Relaxed point defects in Mg2CdZnO4 (I-42m)

Each is one defect in a periodic cell, named by the atoms that it adds and removes. Nearby atoms may have rearranged, and its site needn't be the most stable one. Unless it was free, the lattice is the bulk crystal's, which may come from another functional.

O in place of one Cd atom (Cd9Mg20O41Zn10, charge -2), loosely relaxed in r2SCAN:
80
Lattice="-4.7082 0 9.2402 -9.4163 4.7082 0 -7.0622 -7.0622 -4.6201" pbc="T T T"
O -10.555 -3.591 -3.383
O -8.475 -5.453 -3.141
Mg -11.779 -4.727 -2.328
Mg -6.942 -4.667 -2.261
Mg -14.129 -2.367 -2.337
Mg -9.421 -2.387 -2.308
Mg -11.746 0.005 -2.278
O -10.69 -6.029 -1.297
O -12.82 -3.438 -1.241
O -8.138 -3.447 -1.234
O -15.358 -1.276 -1.225
O -10.656 -1.276 -1.236
O -5.97 -1.288 -1.248
O -12.865 1.229 -1.218
Cd -9.434 -4.768 -0.016
Zn -16.489 -2.357 -0.016
Zn -11.744 -2.373 0.008
Zn -7.065 -2.354 0.007
Cd -14.105 -0.005 0.046
Cd -9.406 0.027 0.015
Cd -4.657 -0.029 0
Zn -11.715 2.404 0.008
Zn -7.086 2.371 0.009
O -1.311 0.405 0.481
O -15.397 -3.458 1.224
O -5.945 1.214 1.24
O -6.022 -3.474 1.267
O -10.664 -3.447 1.253
O -3.515 -1.378 1.284
O -17.561 -1.3 1.252
O -12.839 -1.298 1.274
O -8.147 -1.277 1.259
O -10.691 1.251 1.285
O -8.004 3.338 1.345
Mg -2.323 -0.056 2.18
Mg -9.4 2.413 2.243
Mg -18.89 -2.359 2.343
Mg -14.135 -2.38 2.288
Mg -9.389 -2.385 2.331
Mg -4.769 -2.403 2.347
Mg -16.519 -0.02 2.337
Mg -11.759 -0.021 2.323
Mg -7.065 -0.001 2.309
Mg -11.744 -4.752 2.354
O -10.377 -5.687 3.287
O -17.76 -3.649 3.324
O -13.045 -3.623 3.348
O -15.223 -1.122 3.348
O -8.268 -3.577 3.426
O -10.494 -1.116 3.372
O -5.825 -1.102 3.391
O -13.064 1.031 3.365
O -8.36 1.07 3.35
O -10.505 3.631 3.352
Zn -14.189 -4.675 4.555
Zn -9.425 -4.748 4.618
Cd -16.555 -2.358 4.6
Cd -11.744 -2.413 4.621
Zn -14.127 -0.069 4.618
Zn -9.403 -0.012 4.617
Zn -4.712 -0.007 4.615
Cd -7.061 2.329 4.58
Cd -11.788 2.357 4.566
Cd -7.042 -2.327 4.756
O -10.541 1.068 5.829
O -13.037 3.602 5.845
O -10.431 -3.587 5.902
O -17.722 -1.065 5.908
O -13.023 -1.142 5.87
O -8.329 -1.01 5.925
O -15.156 1.02 5.874
O -5.783 1.097 5.867
Mg -11.759 -0.035 6.915
Mg -9.459 2.345 6.872
Mg -9.352 -2.332 6.967
Mg -14.092 2.343 6.954
Mg -6.966 0.03 7.068
O -6.071 -1.461 7.844
O -8.214 1.31 7.948
O -12.815 1.225 7.973

O in place of one Cd atom (Cd9Mg20O41Zn10, charge +1, atomic moments summing to 0.9 μB), loosely relaxed in r2SCAN:
80
Lattice="-4.7082 0 9.2402 -9.4163 4.7082 0 -7.0622 -7.0622 -4.6201" pbc="T T T"
O -8.393 -6.168 -3.753
O -10.446 -3.696 -3.368
Mg -6.997 -4.77 -2.385
Mg -11.756 -4.738 -2.306
Mg -9.402 -2.39 -2.305
Mg -14.102 -2.348 -2.336
Mg -11.729 0.015 -2.277
O -10.645 -6.011 -1.282
O -8.132 -3.558 -1.335
O -12.824 -3.436 -1.276
O -15.405 -1.3 -1.289
O -10.662 -1.291 -1.254
O -6.017 -1.303 -1.271
O -12.811 1.315 -1.238
O -8.145 1.28 -1.206
Cd -14.128 -4.682 -0.034
Cd -9.413 -4.736 0.029
Zn -16.489 -2.355 -0.003
Zn -11.765 -2.361 -0.001
Zn -7.089 -2.418 -0.037
Cd -14.133 -0.019 -0.03
Cd -9.41 -0.029 0.025
Cd -4.766 -0.021 -0.019
O -0.524 -0.009 0
Zn -7.053 2.369 0.031
Zn -11.865 2.28 0.151
O -6.008 -3.489 1.229
O -12.853 -1.259 1.243
O -8.134 -1.315 1.243
O -15.393 -3.424 1.252
O -10.683 -3.439 1.253
O -17.559 -1.298 1.274
O -3.556 -1.318 1.275
O -10.687 1.251 1.281
O -5.98 1.253 1.274
O -8.06 3.351 1.333
Mg -11.769 -4.709 2.326
Mg -9.412 -2.371 2.324
Mg -4.794 -2.403 2.336
Mg -14.131 -2.323 2.308
Mg -2.422 -0.143 2.314
Mg -16.485 -0.026 2.33
Mg -11.782 -0.014 2.348
Mg -7.083 -0.017 2.316
Mg -9.423 2.359 2.318
Mg -18.845 -2.347 2.36
O -10.417 -5.69 3.334
O -17.751 -3.615 3.395
O -13.038 -3.602 3.361
O -8.303 -3.615 3.393
O -15.202 -1.071 3.417
O -10.49 -1.094 3.386
O -5.811 -1.084 3.387
O -13.071 1.079 3.388
O -8.348 1.069 3.38
O -10.523 3.612 3.379
Zn -14.215 -4.649 4.477
Zn -9.387 -4.726 4.628
Cd -11.774 -2.338 4.645
Zn -9.424 0 4.645
Zn -4.715 0.006 4.615
Cd -11.822 2.362 4.649
Cd -16.464 -2.368 4.652
Cd -7.061 -2.343 4.66
Zn -14.147 0.037 4.684
O -10.48 -3.63 5.868
O -17.701 -1.058 5.9
O -13.065 -1.084 5.895
O -8.303 -1.058 5.936
O -10.537 1.082 5.873
O -5.793 1.105 5.865
O -13.071 3.66 5.921
O -15.176 1.187 5.988
Mg -9.415 -2.349 6.935
Mg -11.797 0.004 6.945
Mg -7.111 0.139 6.923
Mg -9.476 2.391 6.893
Mg -14.069 2.427 7.044
O -8.25 1.302 7.965
O -6.036 -0.934 8.358

O in place of one Cd atom (Cd9Mg20O41Zn10, charge -1, atomic moments summing to 0.9 μB), loosely relaxed in r2SCAN:
80
Lattice="-4.7082 0 9.2402 -9.4163 4.7082 0 -7.0622 -7.0622 -4.6201" pbc="T T T"
O -10.487 -3.638 -3.368
O -8.426 -5.709 -3.303
Mg -14.143 -2.351 -2.357
Mg -11.767 -4.73 -2.316
Mg -6.983 -4.694 -2.291
Mg -9.413 -2.368 -2.295
Mg -11.755 0.014 -2.295
O -10.662 -6.011 -1.281
O -8.15 -3.485 -1.26
O -12.829 -3.422 -1.278
O -10.669 -1.269 -1.252
O -5.989 -1.3 -1.257
O -15.397 -1.289 -1.247
O -12.87 1.248 -1.24
Cd -9.427 -4.758 0.042
Zn -16.482 -2.373 0.01
Zn -11.767 -2.357 -0.006
Zn -7.076 -2.376 0
Cd -14.126 -0.008 0.005
Cd -9.422 0.026 0.015
Cd -4.717 -0.025 -0.006
Zn -11.747 2.395 -0.007
Zn -7.097 2.384 0.008
O -0.76 0.147 0.73
O -15.38 -3.462 1.25
O -10.688 -3.427 1.241
O -8.152 -1.28 1.242
O -5.964 1.25 1.243
O -6.008 -3.469 1.258
O -17.543 -1.303 1.27
O -12.857 -1.277 1.255
O -3.496 -1.32 1.263
O -10.715 1.267 1.263
O -8.068 3.365 1.321
Mg -11.757 -4.744 2.323
Mg -14.129 -2.355 2.295
Mg -9.407 -2.373 2.319
Mg -4.753 -2.383 2.324
Mg -2.356 -0.113 2.296
Mg -16.503 -0.015 2.342
Mg -11.778 -0.004 2.31
Mg -7.078 0.004 2.3
Mg -9.439 2.406 2.259
Mg -18.874 -2.356 2.357
O -10.412 -5.695 3.27
O -8.371 1.078 3.34
O -17.736 -3.648 3.354
O -13.037 -3.614 3.353
O -8.292 -3.585 3.402
O -15.211 -1.107 3.379
O -10.505 -1.093 3.358
O -5.811 -1.083 3.367
O -13.064 1.059 3.368
O -10.521 3.593 3.419
Zn -14.196 -4.632 4.524
Cd -7.072 2.357 4.55
Zn -9.448 -4.758 4.593
Cd -16.519 -2.36 4.627
Cd -11.745 -2.372 4.618
Zn -14.132 -0.021 4.639
Zn -9.416 -0.002 4.609
Zn -4.71 -0.003 4.614
Cd -11.803 2.322 4.646
Cd -7.043 -2.34 4.689
O -5.805 1.11 5.83
O -10.474 -3.614 5.883
O -17.728 -1.062 5.888
O -13.034 -1.118 5.875
O -8.34 -1.047 5.887
O -15.166 1.079 5.9
O -10.512 1.056 5.877
O -13.046 3.622 5.865
Mg -9.387 -2.348 6.936
Mg -11.776 -0.022 6.935
Mg -9.428 2.338 6.907
Mg -7.019 0.019 6.951
Mg -14.113 2.397 6.991
O -6.07 -1.337 7.918
O -12.838 1.252 7.984
O -8.161 1.268 7.984

O in place of one Zn atom (Cd10Mg20O41Zn9, charge -2), loosely relaxed in r2SCAN:
80
Lattice="-4.7082 0 9.2402 -9.4163 4.7082 0 -7.0622 -7.0622 -4.6201" pbc="T T T"
O -8.402 -5.743 -3.404
O -10.51 -3.574 -3.443
Mg -11.727 -4.69 -2.399
Mg -7.088 -4.685 -2.373
Mg -14.122 -2.326 -2.39
Mg -9.448 -2.336 -2.35
Mg -11.814 0.009 -2.329
O -15.309 -1.154 -1.505
O -12.793 -3.395 -1.374
O -10.717 -5.964 -1.296
O -8.189 -3.424 -1.306
O -10.725 -1.272 -1.297
O -6.021 -1.274 -1.278
O -12.89 1.269 -1.262
Cd -9.355 -4.788 -0.005
Zn -7.071 -2.418 -0.038
Zn -11.799 -2.346 -0.011
Cd -14.254 -0.097 -0.045
Cd -9.433 -0.049 -0.041
Cd -4.751 -0.019 -0.023
Zn -7.079 2.32 0.019
Zn -11.807 2.35 -0.02
Cd -9.463 4.7 0.078
O -10.716 -3.435 1.219
O -8.163 -1.322 1.205
O -3.489 -1.267 1.207
O -12.868 -1.244 1.238
O -10.695 1.231 1.168
O -8.142 3.404 1.24
O -5.971 -3.417 1.258
O -5.993 1.242 1.277
O -14.815 -3.994 1.418
O -15.908 -2.895 1.412
O -17.749 -1.081 1.508
Mg -11.815 -4.678 2.294
Mg -9.446 -2.368 2.287
Mg -4.686 -2.361 2.311
Mg -14.164 -2.314 2.287
Mg -7.071 -0.084 2.255
Mg -16.483 0.042 2.345
Mg -11.793 0.038 2.283
Mg -2.374 0.008 2.268
Mg -9.445 2.333 2.261
Mg -18.876 -2.329 2.366
O -10.607 3.531 3.135
O -10.506 -1.048 3.323
O -8.367 0.995 3.266
O -10.609 -5.778 3.424
O -17.815 -3.657 3.409
O -13.012 -3.544 3.399
O -8.338 -3.534 3.417
O -5.786 -1.09 3.361
O -15.146 -0.974 3.409
O -12.999 1.133 3.393
Cd -6.913 2.211 4.293
Cd -16.473 -2.317 4.49
Zn -14.133 -4.665 4.556
Zn -9.453 -4.683 4.594
Cd -11.779 -2.268 4.617
Zn -9.443 0.02 4.611
Zn -4.669 -0.013 4.612
Cd -11.658 2.502 4.614
Cd -7.065 -2.307 4.665
Zn -14.092 0.095 4.652
O -10.519 -3.55 5.827
O -17.717 -1.065 5.775
O -5.779 1.067 5.841
O -13.053 -1.035 5.899
O -8.358 -1.038 5.893
O -15.222 1.124 5.916
O -10.498 1.103 5.879
O -13.052 3.623 5.902
Mg -9.432 -2.348 6.927
Mg -11.774 0.036 6.923
Mg -7.089 0.068 6.931
Mg -9.424 2.42 6.909
Mg -14.139 2.384 6.962
O -6.014 -1.234 7.985
O -12.876 1.265 7.99
O -8.206 1.266 8.034

O in place of one Zn atom (Cd10Mg20O41Zn9, charge -1, atomic moments summing to 0.9 μB), loosely relaxed in r2SCAN:
80
Lattice="-4.7082 0 9.2402 -9.4163 4.7082 0 -7.0622 -7.0622 -4.6201" pbc="T T T"
O -8.385 -5.75 -3.404
O -10.5 -3.594 -3.435
Mg -11.727 -4.698 -2.389
Mg -7.073 -4.7 -2.352
Mg -14.127 -2.323 -2.366
Mg -9.438 -2.347 -2.344
Mg -11.803 0.011 -2.325
O -15.314 -1.172 -1.443
O -10.709 -5.968 -1.285
O -12.801 -3.405 -1.348
O -8.176 -3.43 -1.297
O -10.713 -1.273 -1.295
O -6.01 -1.267 -1.279
O -12.87 1.29 -1.272
Cd -14.217 -0.046 -0.059
Cd -9.36 -4.771 -0.024
Zn -7.067 -2.4 -0.039
Zn -11.776 -2.347 -0.014
Cd -9.434 -0.034 -0.037
Cd -4.733 -0.017 -0.025
Zn -7.088 2.313 0.024
Zn -11.795 2.358 -0.015
Cd -9.446 4.701 0.065
O -10.698 -3.451 1.214
O -8.164 -1.313 1.205
O -3.472 -1.253 1.215
O -12.848 -1.234 1.223
O -10.683 1.25 1.182
O -8.136 3.412 1.246
O -14.992 -3.83 1.336
O -5.971 -3.409 1.254
O -5.985 1.244 1.271
O -16.01 -2.801 1.528
O -17.709 -1.12 1.469
Mg -11.794 -4.694 2.287
Mg -9.441 -2.364 2.282
Mg -14.101 -2.256 2.312
Mg -4.688 -2.348 2.304
Mg -7.075 -0.073 2.254
Mg -11.779 0.045 2.281
Mg -2.352 0.005 2.286
Mg -16.464 0.053 2.34
Mg -9.445 2.354 2.276
Mg -18.877 -2.354 2.362
O -10.579 3.554 3.203
O -13.043 -3.574 3.346
O -10.511 -1.06 3.322
O -8.364 1.015 3.287
O -10.576 -5.782 3.4
O -17.804 -3.653 3.416
O -8.344 -3.565 3.392
O -5.795 -1.085 3.361
O -15.163 -1 3.405
O -13.022 1.116 3.376
Cd -6.897 2.193 4.3
Cd -16.477 -2.322 4.549
Zn -14.127 -4.684 4.563
Zn -9.448 -4.689 4.606
Cd -11.786 -2.302 4.597
Cd -7.07 -2.324 4.647
Zn -9.448 0.006 4.605
Zn -4.68 -0.014 4.607
Zn -14.096 0.079 4.647
Cd -11.704 2.471 4.589
O -10.527 -3.563 5.824
O -17.725 -1.065 5.799
O -5.805 1.09 5.838
O -13.055 -1.061 5.876
O -8.356 -1.048 5.876
O -15.218 1.114 5.899
O -10.523 1.089 5.86
O -13.06 3.629 5.894
Mg -9.434 -2.348 6.917
Mg -11.788 0.014 6.914
Mg -7.082 0.036 6.923
Mg -9.491 2.348 6.94
Mg -14.139 2.376 6.951
O -6 -1.236 7.983
O -12.869 1.265 7.981
O -8.191 1.282 7.986

O in place of one Zn atom (Cd10Mg20O41Zn9, charge +1, atomic moments summing to 0.9 μB), loosely relaxed in r2SCAN:
80
Lattice="-4.7082 0 9.2402 -9.4163 4.7082 0 -7.0622 -7.0622 -4.6201" pbc="T T T"
Cd -7.07 -7.057 -4.614
O -8.353 -5.755 -3.423
O -10.501 -3.647 -3.356
Mg -7.084 -4.679 -2.374
Mg -14.099 -2.381 -2.364
Mg -11.769 -4.715 -2.289
Mg -9.412 -2.375 -2.311
Mg -11.769 -0.007 -2.317
O -15.299 -1.171 -1.44
O -10.69 -1.294 -1.271
O -5.983 -1.273 -1.273
O -12.853 1.272 -1.274
O -10.665 -5.977 -1.223
O -8.139 -3.461 -1.232
O -12.873 -3.443 -1.231
Cd -9.356 -4.758 -0.006
Cd -14.175 -4.672 -0.019
Zn -11.746 -2.366 -0.003
Zn -7.042 -2.351 -0.003
Cd -14.131 -0.02 -0.039
Cd -9.411 -0.031 -0.024
Cd -4.723 0.007 -0.026
Zn -7.085 2.285 0.031
Zn -11.774 2.356 -0.021
O -16.482 -2.34 0.604
O -10.637 -3.487 1.223
O -5.945 -3.436 1.24
O -12.829 -1.262 1.231
O -8.132 -1.275 1.249
O -3.448 -1.251 1.213
O -10.675 1.262 1.206
O -8.139 3.428 1.223
O -5.967 1.251 1.284
O -15.598 -3.231 1.406
O -17.368 -1.459 1.427
Mg -2.376 0.045 2.246
Mg -11.772 -4.712 2.282
Mg -9.401 -2.365 2.29
Mg -4.686 -2.335 2.297
Mg -11.752 0.023 2.286
Mg -7.066 -0.012 2.324
Mg -9.4 2.338 2.255
Mg -18.894 -2.459 2.397
Mg -14.064 -2.236 2.366
Mg -16.352 0.061 2.388
O -10.597 3.548 3.181
O -10.489 -5.792 3.331
O -8.318 -3.652 3.329
O -13.065 -3.618 3.303
O -10.49 -1.086 3.331
O -17.778 -3.656 3.433
O -15.166 -1.057 3.432
O -5.79 -1.091 3.372
O -13.025 1.094 3.356
O -8.34 1.103 3.378
Zn -14.15 -4.689 4.578
Zn -9.411 -4.712 4.607
Cd -16.456 -2.367 4.624
Cd -7.072 -2.357 4.627
Cd -11.772 -2.346 4.578
Zn -9.437 -0.004 4.609
Zn -4.728 0.002 4.62
Cd -11.757 2.407 4.588
Zn -14.076 0.045 4.658
O -10.5 -3.605 5.822
O -17.732 -1.085 5.841
O -10.537 1.084 5.846
O -5.841 1.127 5.839
O -13.038 -1.115 5.869
O -8.346 -1.076 5.857
O -15.211 1.09 5.878
O -13.059 3.627 5.871
Mg -9.419 -2.357 6.912
Mg -11.786 -0.017 6.911
Mg -7.079 0.01 6.91
Mg -14.141 2.354 6.936
Mg -9.543 2.303 6.982
O -8.172 1.306 7.931
O -5.987 -1.245 7.971
O -12.858 1.258 7.968

Mg in place of one O atom (Cd10Mg21O39Zn10, charge +2), loosely relaxed in r2SCAN:
80
Lattice="-4.7082 0 9.2402 -9.4163 4.7082 0 -7.0622 -7.0622 -4.6201" pbc="T T T"
O -10.419 -3.653 -3.345
O -8.139 -5.869 -3.23
Mg -7.35 -4.176 -2.568
Mg -13.605 -2.593 -2.515
Mg -11.637 -4.797 -2.268
Mg -9.518 -2.226 -2.286
Mg -11.816 0.062 -2.305
Mg -16.217 -2.1 -2.143
O -6.005 -1.254 -1.263
O -10.613 -6.031 -1.182
O -12.673 -3.549 -1.183
O -8.277 -3.281 -1.19
O -10.766 -1.196 -1.236
O -13.008 1.183 -1.219
O -8.157 1.297 -1.213
Cd -14.451 -0.319 -0.283
Cd -14.072 -4.709 0.043
Zn -7.032 -2.334 0.041
Cd -9.422 -0.019 0.026
Cd -4.771 -0.032 0.036
Zn -11.885 2.264 -0.026
Zn -7.058 2.33 0.003
Cd -9.396 -4.687 0.061
Zn -11.745 -2.306 0.068
Zn -16.383 -2.33 0.359
O -5.939 -3.501 1.171
O -3.445 -1.279 1.246
O -12.921 -1.221 1.19
O -10.685 1.322 1.228
O -10.663 -3.4 1.3
O -8.097 -1.22 1.273
O -5.974 1.348 1.297
O -15.334 -3.52 1.408
O -17.574 -1.249 1.366
O -8.191 3.633 1.385
Mg -11.825 0.055 2.22
Mg -11.737 -4.681 2.322
Mg -4.719 -2.398 2.267
Mg -14.045 -2.334 2.332
Mg -9.377 -2.301 2.309
Mg -2.421 -0.064 2.336
Mg -7.019 0.017 2.347
Mg -16.44 0.058 2.333
Mg -9.399 2.246 2.332
Mg -18.825 -2.364 2.371
O -15.133 -1.039 3.334
O -10.477 -0.963 3.268
O -10.48 -5.774 3.39
O -17.731 -3.623 3.441
O -12.989 -3.621 3.436
O -8.314 -3.582 3.364
O -5.74 -1.082 3.36
O -13.004 1.135 3.378
O -8.279 1.099 3.405
O -10.348 3.722 3.387
Cd -16.321 -2.349 4.527
Cd -11.731 -2.167 4.509
Zn -14.126 -4.709 4.583
Zn -9.388 -4.666 4.609
Cd -7.052 -2.315 4.62
Zn -9.419 0.021 4.621
Zn -14.104 0.055 4.618
Cd -11.746 2.382 4.635
Zn -4.7 -0.027 4.671
O -10.509 -3.53 5.788
O -17.657 -1.082 5.783
O -13.048 -1.07 5.875
O -8.363 -1.079 5.866
O -15.225 1.084 5.865
O -10.502 1.101 5.89
O -5.767 1.064 5.941
O -13.014 3.613 5.928
Mg -9.434 -2.337 6.942
Mg -11.79 0.018 6.941
Mg -7.1 -0.023 6.915
Mg -14.137 2.315 6.913
Mg -9.418 2.289 7.016
O -6.067 -1.364 7.945
O -8.128 1.215 8.064
Cd -4.764 -0.053 8.95

Mg in place of one O atom (Cd10Mg21O39Zn10, charge +4), loosely relaxed in r2SCAN:
80
Lattice="-4.7082 0 9.2402 -9.4163 4.7082 0 -7.0622 -7.0622 -4.6201" pbc="T T T"
O -8.17 -5.881 -3.289
O -10.315 -3.659 -3.32
Mg -7.676 -4.056 -2.785
Mg -13.499 -2.997 -2.811
Mg -16.153 -2.031 -2.348
Mg -11.859 0.008 -2.344
Mg -11.539 -4.806 -2.214
Mg -9.525 -2.159 -2.239
O -12.948 1.254 -1.283
O -12.665 -3.545 -1.198
O -8.289 -3.284 -1.172
O -10.781 -1.153 -1.212
O -6.003 -1.242 -1.247
O -10.568 -6.063 -1.137
Zn -7.06 2.23 -0.144
Cd -14.017 -4.733 0.044
Zn -11.72 -2.33 0.036
Zn -7.087 -2.28 0.024
Zn -11.839 2.34 -0.027
Cd -9.398 -4.67 0.094
Cd -9.446 0.009 0.058
Cd -4.804 -0.017 0.073
Cd -14.011 0.166 0.191
Zn -16.67 -2.641 0.461
O -10.659 -3.378 1.312
O -6.022 -3.402 1.27
O -17.55 -1.263 1.347
O -12.848 -1.26 1.257
O -3.461 -1.269 1.262
O -8.09 -1.168 1.292
O -10.711 1.356 1.251
O -5.973 1.502 1.312
O -8.244 3.617 1.291
O -15.315 -3.528 1.382
Mg -11.726 -4.665 2.332
Mg -14.038 -2.363 2.344
Mg -9.346 -2.298 2.319
Mg -2.397 -0.052 2.325
Mg -11.753 0.059 2.293
Mg -9.387 2.282 2.307
Mg -18.826 -2.35 2.409
Mg -4.75 -2.299 2.359
Mg -16.475 0.048 2.374
Mg -7.025 0.09 2.361
O -15.119 -1.041 3.298
O -10.426 -0.962 3.292
O -10.233 3.842 3.347
O -10.477 -5.76 3.391
O -8.356 -3.618 3.411
O -5.776 -1.007 3.412
O -13.02 1.141 3.352
O -8.29 1.159 3.411
O -17.691 -3.603 3.468
O -12.986 -3.629 3.467
Zn -14.18 -4.748 4.505
Cd -16.246 -2.322 4.549
Cd -11.639 -2.208 4.482
Cd -7.074 -2.322 4.62
Zn -14.08 0.017 4.605
Zn -9.387 0.056 4.625
Zn -9.41 -4.713 4.667
Zn -4.695 -0.008 4.723
Cd -11.808 2.348 4.653
O -17.747 -1.216 5.848
O -13.013 -1.137 5.836
O -8.413 -1.108 5.85
O -15.25 1.018 5.815
O -10.593 -3.67 5.893
O -10.508 1.132 5.873
O -5.767 1.065 5.99
O -12.999 3.605 5.955
Mg -9.494 -2.358 6.921
Mg -7.138 -0.056 6.88
Mg -11.777 -0.019 6.896
Mg -14.172 2.266 6.864
Mg -9.41 2.271 7.023
O -6.083 -1.392 7.881
O -12.895 1.235 7.955
O -8.164 1.167 8.044
Cd -4.806 -0.056 8.824

Mg in place of one O atom (Cd10Mg21O39Zn10, charge +3, atomic moments summing to 0.5 μB), relaxed in r2SCAN:
80
Lattice="-4.7082 0 9.2402 -9.4163 4.7082 0 -7.0622 -7.0622 -4.6201" pbc="T T T"
O -10.406 -3.653 -3.339
O -8.14 -5.875 -3.209
Mg -7.458 -4.117 -2.669
Mg -13.556 -2.699 -2.631
Mg -11.618 -4.805 -2.256
Mg -9.528 -2.208 -2.274
Mg -11.808 0.061 -2.326
Mg -16.201 -2.072 -2.139
O -6.003 -1.249 -1.264
O -12.963 1.232 -1.254
O -10.605 -6.037 -1.169
O -12.677 -3.542 -1.193
O -8.282 -3.286 -1.191
O -10.77 -1.178 -1.229
Cd -14.267 -0.128 -0.13
Cd -14.043 -4.733 0.033
Zn -11.729 -2.321 0.049
Zn -7.055 -2.309 0.022
Cd -9.425 -0.009 0.034
Zn -11.851 2.305 -0.029
Zn -7.045 2.281 -0.039
Cd -9.413 -4.672 0.063
Cd -4.776 -0.045 0.051
Zn -16.606 -2.552 0.458
O -5.969 -3.473 1.185
O -12.9 -1.242 1.199
O -10.686 1.337 1.231
O -10.668 -3.392 1.308
O -3.442 -1.283 1.254
O -8.097 -1.211 1.273
O -5.973 1.372 1.301
O -15.326 -3.543 1.396
O -17.587 -1.247 1.359
O -8.212 3.651 1.398
Mg -11.799 0.055 2.226
Mg -11.736 -4.678 2.333
Mg -14.046 -2.351 2.328
Mg -4.728 -2.376 2.286
Mg -9.369 -2.299 2.311
Mg -2.424 -0.061 2.339
Mg -7.022 0.025 2.35
Mg -16.455 0.056 2.337
Mg -9.391 2.252 2.327
Mg -18.848 -2.354 2.401
O -15.129 -1.04 3.305
O -10.46 -0.955 3.268
O -10.486 -5.763 3.409
O -17.72 -3.618 3.447
O -8.322 -3.589 3.372
O -5.745 -1.07 3.368
O -13.012 1.122 3.353
O -8.278 1.112 3.403
O -10.327 3.745 3.405
O -12.993 -3.622 3.451
Cd -16.294 -2.335 4.522
Cd -11.706 -2.164 4.49
Zn -14.154 -4.711 4.562
Zn -9.391 -4.663 4.626
Cd -7.054 -2.318 4.618
Zn -14.099 0.041 4.604
Zn -9.407 0.035 4.621
Cd -11.791 2.341 4.644
Zn -4.699 -0.027 4.678
O -10.524 -3.552 5.812
O -17.667 -1.097 5.793
O -15.213 1.075 5.843
O -13.044 -1.094 5.86
O -8.364 -1.075 5.855
O -10.506 1.107 5.885
O -13.003 3.615 5.93
O -5.757 1.065 5.952
Mg -9.443 -2.324 6.923
Mg -11.792 0.003 6.926
Mg -7.097 -0.029 6.906
Mg -14.139 2.31 6.901
Mg -9.414 2.259 7.032
O -6.052 -1.358 7.932
O -12.869 1.282 8.007
O -8.131 1.191 8.07
Cd -4.775 -0.043 8.953

Cd in place of one O atom (Cd11Mg20O39Zn10, charge +2), loosely relaxed in r2SCAN:
80
Lattice="-4.7082 0 9.2402 -9.4163 4.7082 0 -7.0622 -7.0622 -4.6201" pbc="T T T"
O -10.452 -3.637 -3.357
O -8.233 -5.805 -3.254
Mg -7.39 -4.13 -2.634
Mg -13.555 -2.688 -2.646
Mg -11.618 -4.823 -2.272
Mg -9.544 -2.224 -2.292
Mg -11.811 0.06 -2.335
Cd -15.882 -1.768 -1.785
O -5.993 -1.259 -1.268
O -12.948 1.248 -1.263
O -10.593 -6.046 -1.179
O -12.67 -3.554 -1.211
O -8.288 -3.274 -1.203
O -10.771 -1.18 -1.238
Cd -14.298 -0.157 -0.19
Cd -14.066 -4.71 0.018
Zn -11.741 -2.32 0.039
Zn -7.047 -2.317 0.022
Cd -4.746 -0.061 0.047
Cd -9.429 -0.011 0.031
Zn -11.834 2.309 -0.037
Zn -7.069 2.282 -0.022
Cd -9.407 -4.677 0.053
Zn -16.708 -2.622 0.497
O -5.957 -3.471 1.182
O -12.9 -1.233 1.19
O -10.678 1.334 1.229
O -10.674 -3.4 1.301
O -3.417 -1.283 1.263
O -8.1 -1.218 1.269
O -5.955 1.335 1.282
O -8.15 3.536 1.333
O -15.357 -3.558 1.408
O -17.629 -1.258 1.395
Mg -11.804 0.058 2.214
Mg -11.751 -4.685 2.331
Mg -4.714 -2.379 2.275
Mg -14.066 -2.344 2.297
Mg -9.377 -2.303 2.303
Mg -2.363 -0.058 2.338
Mg -7.024 0.026 2.34
Mg -16.456 0.053 2.316
Mg -9.397 2.298 2.325
Mg -18.896 -2.362 2.428
O -15.136 -1.036 3.293
O -10.463 -0.956 3.26
O -10.525 -5.769 3.43
O -17.741 -3.641 3.421
O -13.021 -3.615 3.416
O -8.317 -3.586 3.357
O -5.743 -1.072 3.355
O -13.028 1.102 3.351
O -8.286 1.115 3.388
O -10.399 3.665 3.436
Cd -16.312 -2.356 4.475
Cd -11.745 -2.164 4.461
Zn -14.139 -4.717 4.587
Zn -9.397 -4.663 4.61
Cd -7.05 -2.316 4.607
Zn -14.12 0.039 4.607
Zn -9.401 0.032 4.611
Zn -4.695 -0.026 4.667
Cd -11.815 2.309 4.656
O -10.513 -3.495 5.764
O -17.642 -1.095 5.752
O -13.06 -1.096 5.855
O -8.333 -1.055 5.854
O -15.214 1.091 5.853
O -10.51 1.076 5.888
O -5.761 1.08 5.917
O -13.02 3.608 5.927
Mg -9.422 -2.31 6.908
Mg -11.798 -0.017 6.927
Mg -7.061 -0.015 6.919
Mg -14.14 2.323 6.928
Mg -9.422 2.23 7.04
O -6.015 -1.32 7.963
O -12.868 1.262 7.997
O -8.122 1.19 8.068
Cd -4.767 -0.036 9.12
